Relaxed structures: BaBi2Te4

In BaBi2Te4, every Bi atom was replaced by As or Sb. Each began in the structure of BaBi2Te4, and the atoms and the lattice relaxed within its symmetry.

BaBi2Te4 (R-3m), relaxed in optB86b-vdW (VASP):
{"group": "R-3m", "cell": {"a": 4.55, "c": 43.154}, "sites": [["Ba", "3a", 0, 0, 0], ["Bi", "6c", 0, 0, 0.4306], ["Te", "6c", 0, 0, 0.1356], ["Te", "6c", 0, 0, 0.2824]]}

BaBi2Te4 (R-3m), relaxed in LDA (SIESTA):
{"group": "R-3m", "cell": {"a": 4.489, "c": 42.018}, "sites": [["Ba", "3a", 0, 0, 0], ["Bi", "6c", 0, 0, 0.4316], ["Te", "6c", 0, 0, 0.1377], ["Te", "6c", 0, 0, 0.282]]}

BaAs2Te4 (R-3m), relaxed in rVV10 (our DFT code):
{"group": "R-3m", "cell": {"a": 4.366, "c": 42.249}, "sites": [["As", "6c", 0, 0, 0.4325], ["Ba", "3a", 0, 0, 0], ["Te", "6c", 0, 0, 0.1347], ["Te", "6c", 0, 0, 0.2777]]}

BaAs2Te4 (R-3m), relaxed in LDA (SIESTA):
{"group": "R-3m", "cell": {"a": 4.227, "c": 40.985}, "sites": [["As", "6c", 0, 0, 0.4332], ["Ba", "3a", 0, 0, 0], ["Te", "6c", 0, 0, 0.1364], ["Te", "6c", 0, 0, 0.2769]]}

BaSb2Te4 (R-3m), relaxed in rVV10 (our DFT code):
{"group": "R-3m", "cell": {"a": 4.542, "c": 43.32}, "sites": [["Ba", "3a", 0, 0, 0], ["Sb", "6c", 0, 0, 0.4311], ["Te", "6c", 0, 0, 0.1354], ["Te", "6c", 0, 0, 0.2814]]}

BaSb2Te4 (R-3m), relaxed in optB86b-vdW (VASP):
{"group": "R-3m", "cell": {"a": 4.461, "c": 43.05}, "sites": [["Ba", "3a", 0, 0, 0], ["Sb", "6c", 0, 0, 0.4309], ["Te", "6c", 0, 0, 0.1355], ["Te", "6c", 0, 0, 0.2811]]}

BaSb2Te4 (R-3m), relaxed in LDA (SIESTA):
{"group": "R-3m", "cell": {"a": 4.399, "c": 42.014}, "sites": [["Ba", "3a", 0, 0, 0], ["Sb", "6c", 0, 0, 0.4319], ["Te", "6c", 0, 0, 0.1374], ["Te", "6c", 0, 0, 0.2807]]}
